Relaxed structures from a DFT study of N on O's site at the threading screw (c-type) dislocation in ZnO (P63mc)

They can include metastable forms and reference structures, such as a clean host or a free molecule. Learned potentials proposed many of the starting structures, and made any amorphous part.

The defect in the dipole's cell (NO335Zn336, charge -1), relaxed in r2SCAN:
672
Lattice="17.7143 -19.567 2.6031 20.9673 19.567 -2.603 0 0 10.4225" pbc="T T T"
O 27.652 12.119 -1.479
O 18.058 12.096 -1.402
O 16.474 14.849 -1.41
O 21.237 12.126 -1.261
O 24.45 12.128 -1.288
O 19.627 14.959 -1.168
Zn 14.754 10.247 -1.061
O 22.844 14.95 -1.098
Zn 27.702 10.234 -0.904
Zn 16.382 12.982 -0.865
Zn 26.092 7.428 -0.771
Zn 16.393 7.484 -0.844
Zn 18.005 10.237 -0.788
O 21.235 17.765 -0.843
Zn 19.612 7.438 -0.658
Zn 21.228 10.247 -0.67
Zn 24.467 10.243 -0.708
Zn 26.091 13.039 -0.694
Zn 19.604 13.06 -0.651
Zn 17.99 4.655 -0.565
Zn 22.855 7.44 -0.633
Zn 22.845 13.045 -0.59
Zn 17.957 15.861 -0.58
Zn 24.499 4.632 -0.527
Zn 21.237 4.652 -0.467
Zn 21.216 15.841 -0.408
Zn 19.627 1.881 -0.219
Zn 22.878 1.871 -0.213
O 32.284 1.909 -0.067
O 5.123 4.65 -0.101
Zn 24.444 -0.895 0.137
Zn 1.863 0.901 0.095
Zn 5.109 0.891 0.104
Zn 37.281 0.895 0.12
O 8.3 4.775 0.099
Zn 14.596 -0.886 0.203
Zn 27.657 -0.865 0.247
Zn 8.309 0.847 0.205
Zn 33.925 0.892 0.197
O 9.764 2.129 0.189
O 34.023 4.656 0.202
O 9.989 7.459 0.432
Zn 16.347 -3.663 0.534
Zn 6.723 3.666 0.512
O 11.457 -4.647 0.633
Zn 26.067 -3.66 0.558
O 11.644 4.647 0.62
O 11.596 10.262 0.574
O 30.991 -4.649 0.671
O 30.789 4.647 0.685
Zn 30.921 -1.482 0.838
Zn 11.535 1.545 0.771
O 13.212 7.468 0.798
Zn 27.617 -6.554 0.95
Zn 13.132 -3.589 0.874
Zn 32.467 3.579 0.907
Zn 9.824 3.927 0.942
Zn 8.278 6.582 0.869
O 29.238 7.447 0.92
O 14.811 10.274 0.92
Zn 29.182 -3.872 1.002
O 8.283 -4.617 1.104
O 32.909 -2.048 1.062
O 13.441 1.996 1.1
O 16.425 7.469 1.134
O 27.632 10.244 1.074
O 16.416 13.088 1.11
O 9.959 -1.717 1.217
O 27.607 4.626 1.154
O 14.831 4.698 1.154
Zn 11.537 6.531 1.231
O 26.022 7.443 1.204
O 18.025 10.273 1.19
Zn 11.567 -6.503 1.255
Zn 30.873 -6.504 1.32
O 29.288 1.739 1.283
Zn 30.914 6.479 1.35
O 19.613 7.435 1.32
O 22.824 7.442 1.347
O 21.224 10.266 1.309
O 24.429 10.271 1.27
O 19.626 13.097 1.329
O 26.043 13.089 1.287
Zn 9.951 -9.331 1.389
O 5.103 -4.618 1.415
O 17.991 4.61 1.415
Zn 13.138 9.347 1.392
O 22.831 13.085 1.388
O 18.022 15.916 1.402
Zn 9.975 -3.695 1.523
O 21.212 4.616 1.514
O 24.436 4.616 1.455
Zn 29.303 9.305 1.546
Zn 14.737 12.15 1.544
Zn 8.351 -6.517 1.626
O 6.715 -1.814 1.592
O 26.049 1.811 1.633
Zn 29.301 3.693 1.583
O 21.228 15.893 1.571
Zn 32.495 -3.81 1.711
O 3.502 -1.81 1.746
O 35.726 -1.758 1.692
O 16.351 1.77 1.681
Zn 13.145 3.83 1.673
Zn 27.69 6.506 1.711
Zn 14.752 6.592 1.668
Zn 16.365 9.354 1.71
O 19.589 1.806 1.762
O 22.831 1.807 1.769
Zn 26.063 9.308 1.811
Zn 17.979 12.139 1.834
Zn 27.667 12.076 1.761
Zn 16.337 14.955 1.778
Zn 17.971 6.521 1.915
Zn 19.598 9.321 1.899
Zn 22.835 9.321 1.936
Zn 24.453 12.12 1.943
Zn 6.758 -3.745 2.017
Zn 16.333 3.725 2.011
Zn 21.216 6.522 2.02
Zn 24.456 6.517 1.961
Zn 21.211 12.124 1.969
O 17.922 -0.993 2.099
O 21.194 -0.981 2.089
O 24.454 -0.988 2.123
O 1.871 0.984 2.078
O 5.134 0.983 2.093
O 37.282 1.006 2.104
Zn 26.097 3.735 2.064
Zn 19.578 14.929 2.066
Zn 22.832 14.91 2.131
Zn 3.503 -3.736 2.178
O 14.562 -1.048 2.236
O 27.674 -1.029 2.238
O 8.355 1.011 2.206
O 33.915 1.071 2.23
Zn 19.585 3.733 2.192
Zn 22.839 3.73 2.202
Zn 8.263 -0.927 2.292
Zn 33.967 -0.947 2.298
Zn 11.062 -0.644 2.275
Zn 30.397 0.622 2.345
Zn 27.621 0.908 2.31
Zn 14.631 0.96 2.304
O 19.582 -14.917 2.44
O 19.572 -3.754 2.378
O 22.824 -3.756 2.397
Zn 5.122 -0.958 2.45
Zn 21.202 17.693 2.382
O 16.314 -14.917 2.521
O 16.321 -3.754 2.513
O 26.072 -3.764 2.546
Zn 1.883 -0.947 2.489
Zn 37.318 -0.936 2.477
Zn 17.962 0.947 2.47
Zn 21.214 0.949 2.499
Zn 24.465 0.952 2.478
O 6.751 3.755 2.503
O 17.959 -12.135 2.634
O 21.206 -12.123 2.609
O 19.583 -9.329 2.647
O 17.963 -6.531 2.62
O 21.2 -6.531 2.566
O 24.421 -12.082 2.733
O 22.815 -9.311 2.682
O 24.449 -6.539 2.665
N 30.975 -1.101 2.745
O 11.541 1.119 2.712
O 14.714 -12.118 2.815
O 16.349 -9.342 2.762
O 14.724 -6.575 2.827
Zn 19.567 -1.83 2.811
Zn 22.824 -1.829 2.829
Zn 3.495 1.827 2.809
O 8.348 6.566 2.846
O 26.068 -9.337 2.871
O 27.674 -6.564 2.925
O 13.08 -3.798 2.862
Zn 16.294 -1.808 2.866
Zn 6.716 1.825 2.925
Zn 35.638 1.808 2.873
O 9.949 3.849 2.893
O 32.43 3.813 2.89
Zn 17.96 -15.887 3.007
Zn 21.2 -15.89 2.998
O 13.099 -9.323 3.024
O 29.277 -3.851 2.954
Zn 26.058 -1.826 2.958
O 9.99 9.318 3.029
O 11.463 -12.119 3.122
Zn 17.974 -4.625 3.133
Zn 21.198 -4.625 3.074
Zn 5.098 4.631 3.12
Zn 14.721 -15.907 3.16
Zn 19.589 -13.089 3.187
Zn 22.806 -13.085 3.24
Zn 19.594 -7.447 3.238
O 11.492 -6.511 3.236
Zn 24.425 -4.627 3.159
Zn 9.816 1.92 3.233
O 11.6 6.496 3.214
Zn 16.36 -13.096 3.285
Zn 17.989 -10.282 3.307
Zn 21.2 -10.265 3.274
Zn 22.806 -7.429 3.268
O 30.93 -6.492 3.302
Zn 14.777 -4.678 3.33
Zn 29.273 -1.874 3.271
O 30.843 6.497 3.33
Zn 24.398 -10.231 3.397
O 9.882 -9.314 3.367
Zn 16.392 -7.466 3.36
Zn 13.197 -1.937 3.425
Zn 32.523 1.926 3.421
Zn 8.252 4.684 3.405
Zn 34.124 4.662 3.373
O 13.207 9.294 3.372
Zn 13.138 -13.086 3.526
Zn 14.766 -10.268 3.49
Zn 26.011 -7.453 3.452
Zn 27.588 -4.66 3.46
O 9.77 -3.839 3.493
O 29.063 3.893 3.544
O 29.246 9.312 3.526
O 14.819 12.114 3.521
O 8.253 -6.55 3.606
O 13.139 3.586 3.641
O 14.786 6.46 3.642
Zn 9.925 7.453 3.65
Zn 27.643 -10.232 3.653
Zn 13.167 -7.46 3.656
O 32.518 -3.616 3.68
O 27.589 6.576 3.691
O 16.409 9.289 3.687
O 27.634 12.108 3.74
Zn 11.55 -10.277 3.799
Zn 29.251 -7.415 3.754
Zn 11.548 -4.628 3.831
O 26.016 9.335 3.789
Zn 11.542 10.269 3.807
O 18.026 12.116 3.81
O 16.447 14.948 3.752
Zn 30.823 -4.605 3.916
Zn 11.474 4.645 3.873
Zn 30.876 4.579 3.881
O 17.997 6.466 3.893
O 24.414 6.484 3.943
O 19.619 9.293 3.876
O 22.825 9.308 3.916
O 21.229 12.127 3.949
O 24.439 12.148 3.922
Zn 9.952 -7.463 4.022
O 6.684 -3.65 4.007
O 11.349 -1.377 3.987
O 30.64 1.564 4
O 16.367 3.647 3.989
O 21.21 6.484 3.998
Zn 13.122 7.449 4.046
O 26.004 3.658 4.056
Zn 29.306 7.433 4.13
O 19.623 14.949 4.05
O 22.846 14.956 4.113
O 3.473 -3.675 4.158
O 19.584 3.678 4.17
O 22.797 3.677 4.181
Zn 14.749 10.257 4.15
Zn 32.156 -1.654 4.262
O 8.185 -0.794 4.272
O 34.044 -0.82 4.305
O 14.61 0.841 4.303
O 27.482 0.797 4.298
Zn 14.686 4.615 4.346
Zn 27.688 10.224 4.315
Zn 16.36 13.067 4.311
Zn 8.276 -4.768 4.386
Zn 9.561 -2.146 4.365
O 5.067 -0.878 4.429
O 17.929 0.89 4.447
Zn 12.77 1.729 4.362
Zn 28.826 2.179 4.398
Zn 16.347 7.441 4.362
Zn 26.03 7.489 4.45
Zn 17.975 10.247 4.414
O 21.235 17.76 4.365
O 1.863 -0.888 4.468
O 37.316 -0.879 4.453
O 21.173 0.893 4.478
O 24.375 0.877 4.457
Zn 27.584 4.786 4.46
Zn 19.58 7.443 4.548
Zn 21.208 10.248 4.542
Zn 24.44 10.269 4.507
Zn 26.084 13.053 4.519
Zn 5.105 -4.657 4.64
Zn 17.934 4.644 4.647
Zn 22.821 7.453 4.581
Zn 19.592 13.047 4.561
Zn 22.832 13.053 4.623
Zn 21.191 4.659 4.744
Zn 24.427 4.656 4.683
Zn 17.961 15.832 4.656
O 19.588 -1.875 4.793
O 22.84 -1.88 4.811
Zn 35.623 -1.858 4.819
O 3.532 1.876 4.79
Zn 16.239 1.859 4.81
Zn 21.216 15.837 4.8
Zn 6.679 -1.874 4.915
O 16.347 -1.875 4.855
O 26.115 -1.872 4.945
O 6.825 1.863 4.91
O 35.723 1.896 4.86
O 17.962 -15.804 4.987
O 21.215 -15.816 4.979
Zn 3.473 -1.882 4.984
Zn 19.548 1.879 4.983
Zn 22.79 1.881 5.005
Zn 25.991 1.87 4.954
O 14.707 -15.803 5.138
O 21.216 -4.651 5.055
O 24.48 -4.652 5.143
O 17.965 -4.649 5.113
O 5.157 4.644 5.103
O 19.598 -13.036 5.165
O 22.835 -13.031 5.221
O 19.596 -7.444 5.217
O 22.842 -7.433 5.247
O 29.396 -1.9 5.243
O 10.151 1.884 5.164
O 16.348 -13.033 5.264
O 17.987 -10.258 5.285
O 21.218 -10.237 5.253
O 16.382 -7.485 5.337
O 14.79 -4.773 5.31
Zn 17.978 -0.887 5.321
Zn 21.216 -0.898 5.317
Zn 24.465 -0.893 5.35
Zn 1.896 0.901 5.306
Zn 5.154 0.892 5.322
Zn 37.338 0.895 5.326
Zn 17.953 -17.732 5.415
O 24.451 -10.227 5.374
O 26.084 -7.457 5.43
O 27.724 -4.673 5.432
O 13.326 -2.125 5.401
Zn 27.787 -0.884 5.437
Zn 14.78 -0.842 5.418
Zn 34.149 0.849 5.411
Zn 8.498 0.886 5.41
O 32.687 2.111 5.397
O 8.41 4.652 5.375
O 34.135 4.777 5.354
O 13.111 -12.993 5.501
O 14.733 -10.23 5.469
O 13.102 -7.458 5.639
Zn 19.601 -3.676 5.612
Zn 22.838 -3.682 5.627
O 10.004 7.448 5.629
Zn 19.59 -14.941 5.671
O 29.338 -7.456 5.736
Zn 16.366 -3.663 5.725
Zn 6.745 3.663 5.743
Zn 16.357 -14.948 5.759
Zn 21.203 -12.118 5.841
O 11.494 -10.259 5.78
Zn 17.996 -6.481 5.847
Zn 21.213 -6.478 5.8
O 11.448 -4.644 5.829
Zn 26.074 -3.662 5.787
O 11.634 4.645 5.846
O 11.598 10.25 5.786
Zn 17.991 -12.14 5.867
Zn 19.601 -9.302 5.88
Zn 22.811 -9.284 5.92
Zn 24.443 -6.473 5.901
O 30.967 -4.646 5.893
O 30.785 4.642 5.883
Zn 14.779 -12.119 6.036
Zn 24.398 -12.095 5.98
Zn 16.402 -9.337 5.996
O 9.88 -7.461 6.005
Zn 11.556 -1.542 5.981
Zn 30.872 1.535 5.962
O 13.201 7.445 6.022
Zn 26.038 -9.304 6.104
Zn 14.813 -6.581 6.077
Zn 27.661 -6.494 6.147
Zn 29.279 -3.595 6.133
Zn 9.96 3.589 6.085
Zn 8.333 6.498 6.064
O 29.23 7.474 6.115
O 14.81 10.252 6.128
Zn 13.267 -3.923 6.152
Zn 32.605 3.892 6.168
Zn 13.163 -9.334 6.252
O 9.65 -1.993 6.308
O 28.947 2.003 6.341
O 14.808 4.615 6.319
O 16.408 7.439 6.338
O 27.647 10.286 6.295
O 16.451 13.022 6.291
Zn 11.553 -12.146 6.364
Zn 11.555 -6.526 6.438
O 8.261 -4.693 6.361
O 32.501 -1.698 6.415
O 13.133 1.717 6.432
O 27.592 4.709 6.432
O 26.012 7.481 6.427
O 18.03 10.239 6.391
Zn 11.523 6.502 6.469
Zn 30.901 6.504 6.527
O 19.616 7.428 6.528
O 21.228 10.266 6.521
O 24.43 10.287 6.485
O 19.634 13.09 6.541
O 26.058 13.106 6.498
Zn 9.954 -9.338 6.597
Zn 30.858 -6.478 6.554
O 5.101 -4.604 6.621
O 17.99 4.616 6.631
O 22.826 7.444 6.56
Zn 13.139 9.327 6.601
O 22.841 13.091 6.601
O 18.033 15.925 6.644
Zn 32.461 -3.667 6.731
Zn 13.116 3.695 6.738
O 21.217 4.615 6.724
O 24.433 4.616 6.662
Zn 14.752 12.129 6.736
O 35.741 -1.812 6.819
O 16.378 1.814 6.808
Zn 14.74 6.516 6.84
Zn 29.311 9.328 6.757
O 21.249 15.895 6.779
Zn 8.34 -6.586 6.875
Zn 9.947 -3.827 6.881
O 6.742 -1.767 6.888
O 26.058 1.771 6.926
Zn 29.283 3.813 6.929
Zn 16.363 9.326 6.911
O 3.506 -1.803 6.966
O 19.593 1.811 6.966
O 22.83 1.806 6.987
Zn 27.683 6.589 6.964
Zn 26.072 9.35 7.032
Zn 18.007 12.094 7.043
Zn 16.423 14.829 7.041
Zn 17.97 6.526 7.124
Zn 19.608 9.31 7.11
Zn 22.842 9.324 7.149
Zn 6.758 -3.721 7.218
Zn 16.332 3.746 7.233
Zn 21.22 6.52 7.232
Zn 24.459 6.518 7.176
Zn 21.225 12.124 7.183
Zn 24.47 12.139 7.156
O 17.957 -0.981 7.31
O 21.218 -0.98 7.301
O 24.484 -0.997 7.335
O 1.895 0.984 7.29
O 5.168 0.996 7.306
O 37.318 0.989 7.314
Zn 26.092 3.716 7.264
Zn 19.607 14.923 7.276
Zn 22.855 14.917 7.344
O 17.99 -17.681 7.396
Zn 3.504 -3.73 7.396
O 14.735 -1.009 7.42
O 34.102 1.028 7.412
O 8.53 1.05 7.445
Zn 19.588 3.737 7.398
Zn 22.842 3.73 7.421
Zn 8.46 -0.957 7.513
O 27.837 -1.04 7.492
Zn 34.164 -0.92 7.48
Zn 31.363 -0.662 7.483
Zn 12.03 0.644 7.489
Zn 14.829 0.928 7.507
O 22.844 -3.76 7.607
O 19.593 -3.75 7.593
Zn 27.797 0.958 7.555
Zn 21.25 17.693 7.598
O 16.349 -14.907 7.74
O 19.607 -14.915 7.652
O 16.34 -3.753 7.716
Zn 37.315 -0.954 7.675
Zn 1.88 -0.947 7.702
Zn 5.13 -0.944 7.676
Zn 24.46 0.941 7.708
Zn 17.97 0.96 7.668
Zn 21.211 0.95 7.712
O 6.768 3.755 7.722
O 17.979 -12.128 7.846
O 21.227 -12.127 7.821
O 17.976 -6.532 7.828
O 21.214 -6.535 7.779
O 26.098 -3.758 7.767
O 19.597 -9.33 7.859
O 22.835 -9.324 7.898
O 24.46 -6.535 7.88
O 11.549 -1.119 7.925
O 30.895 1.117 7.894
O 14.754 -12.073 8.015
O 24.465 -12.125 7.955
O 16.368 -9.327 7.974
Zn 19.595 -1.826 8.028
Zn 22.849 -1.834 8.037
Zn 3.522 1.832 8.016
O 8.363 6.571 8.04
O 26.077 -9.342 8.081
O 14.745 -6.563 8.055
O 27.695 -6.569 8.122
O 13.142 -3.847 8.104
O 29.346 -3.802 8.12
Zn 16.374 -1.823 8.14
Zn 26.125 -1.806 8.113
Zn 6.797 1.808 8.074
O 10.011 3.797 8.074
O 32.49 3.856 8.123
Zn 17.985 -15.885 8.22
Zn 21.224 -15.888 8.208
O 13.105 -9.311 8.233
Zn 35.725 1.822 8.152
O 9.984 9.315 8.24
O 11.479 -12.103 8.348
Zn 17.995 -4.627 8.334
Zn 21.218 -4.629 8.286
Zn 5.114 4.622 8.342
Zn 14.747 -15.903 8.354
Zn 19.605 -13.088 8.4
Zn 19.606 -7.448 8.449
O 11.492 -6.491 8.422
Zn 24.45 -4.621 8.379
Zn 13.275 -1.918 8.446
Zn 32.615 1.909 8.424
O 11.598 6.506 8.45
Zn 16.376 -13.085 8.491
Zn 22.825 -13.093 8.455
Zn 18.002 -10.279 8.522
Zn 21.212 -10.269 8.486
Zn 22.822 -7.438 8.478
O 30.928 -6.507 8.534
Zn 8.314 4.675 8.542
O 30.844 6.492 8.511
Zn 24.421 -10.261 8.603
O 9.886 -9.286 8.579
Zn 16.414 -7.461 8.587
Zn 14.84 -4.68 8.616
Zn 27.653 -4.658 8.609
Zn 9.896 1.936 8.637
O 13.206 9.305 8.581
Zn 14.783 -10.236 8.707
Zn 26.029 -7.453 8.652
O 32.656 -3.835 8.709
Zn 29.239 -1.923 8.661
O 13.321 3.837 8.708
Zn 34.184 4.667 8.653
O 29.252 9.294 8.736
O 14.83 12.097 8.718
Zn 13.191 -13.002 8.756
O 14.839 6.546 8.821
Zn 27.645 -10.251 8.861
Zn 13.167 -7.445 8.857
O 8.305 -6.455 8.85
O 9.952 -3.583 8.85
O 29.299 3.578 8.899
O 27.658 6.463 8.936
Zn 9.922 7.452 8.871
O 16.43 9.316 8.891
Zn 11.552 -10.253 9.012
Zn 29.252 -7.43 8.975
Zn 11.543 4.625 9.045
O 26.045 9.295 9.007
Zn 11.537 10.261 9.017
Zn 11.617 -4.64 9.083
Zn 30.883 -4.601 9.098
Zn 30.97 4.619 9.134
O 18.021 6.475 9.106
O 19.641 9.285 9.088
O 22.841 9.298 9.127
O 6.722 -3.643 9.196
O 31.089 -1.345 9.229
O 11.742 1.375 9.201
O 16.41 3.649 9.223
O 26.064 3.641 9.242
O 21.236 6.477 9.21
O 24.444 6.466 9.154
Zn 13.138 7.457 9.238
Zn 9.97 -7.44 9.255
O 3.502 -3.674 9.375
O 19.626 3.675 9.378
O 22.846 3.673 9.399
Zn 29.327 7.423 9.367
O 8.479 -0.837 9.512
O 34.262 -0.765 9.461
O 14.91 0.794 9.487
Zn 6.742 -7.43 9.57
Zn 8.403 -4.61 9.554
Zn 32.871 -2.123 9.562
Zn 10.318 -1.726 9.571
O 27.826 0.84 9.556
O 18.03 0.88 9.647
Zn 29.669 1.721 9.641
Zn 13.532 2.144 9.579
Zn 27.752 4.597 9.608
Zn 14.816 4.765 9.601
O 1.909 -0.89 9.68
O 5.158 -0.887 9.653
O 37.376 -0.873 9.652
O 21.243 0.893 9.691
O 24.493 0.886 9.685
Zn 5.152 -4.637 9.854
Zn 6.849 -1.854 10.017
O 19.563 -1.873 10.009
O 22.823 -1.879 10.018
O 3.496 1.876 9.998
O 16.269 -1.862 10.124
O 26.066 -1.882 10.099
Zn 35.737 -1.853 10.144
Zn 26.196 1.843 10.06
O 6.741 1.878 10.063
Zn 16.415 1.874 10.131
O 35.619 1.872 10.136
O 17.976 -15.809 10.201
O 21.227 -15.811 10.188
Zn 3.536 -1.873 10.186
O 14.727 -15.805 10.344
O 17.936 -4.642 10.317
O 21.2 -4.649 10.266
O 19.596 -13.03 10.378
O 22.834 -13.039 10.434
O 19.579 -7.438 10.429
O 24.461 -4.653 10.359
O 12.944 -1.884 10.377
O 16.35 -13.024 10.472
O 17.97 -10.239 10.5
O 21.209 -10.237 10.465
O 22.828 -7.436 10.456
Zn 17.939 -0.891 10.538
Zn 21.2 -0.9 10.529
Zn 17.981 -17.737 10.631
O 24.438 -10.239 10.579
O 26.052 -7.488 10.631
O 16.341 -7.44 10.562
O 27.65 -4.764 10.588
O 14.681 -4.653 10.586
O 29.117 -2.122 10.612
O 13.128 -13 10.732
O 14.729 -10.222 10.685
O 13.086 -7.448 10.837
Zn 19.583 -3.677 10.821
Zn 22.824 -3.68 10.838
Zn 19.602 -14.938 10.882
Zn 16.376 -14.937 10.96
O 11.492 -10.253 10.99
O 29.325 -7.459 10.958
Zn 21.202 -6.477 11.01
Zn 17.991 -12.126 11.077
Zn 21.206 -12.119 11.052
Zn 19.596 -9.297 11.091
Zn 22.807 -9.287 11.126
Zn 17.982 -6.472 11.065
Zn 24.431 -6.477 11.106
Zn 24.406 -12.111 11.177
Zn 16.387 -9.302 11.209
O 9.889 -7.45 11.231
Zn 14.792 -12.105 11.261
Zn 26.022 -9.327 11.314
Zn 14.757 -6.497 11.274
Zn 13.158 -9.316 11.466
Zn 11.553 -12.14 11.563
O 17.947 -17.688 12.612
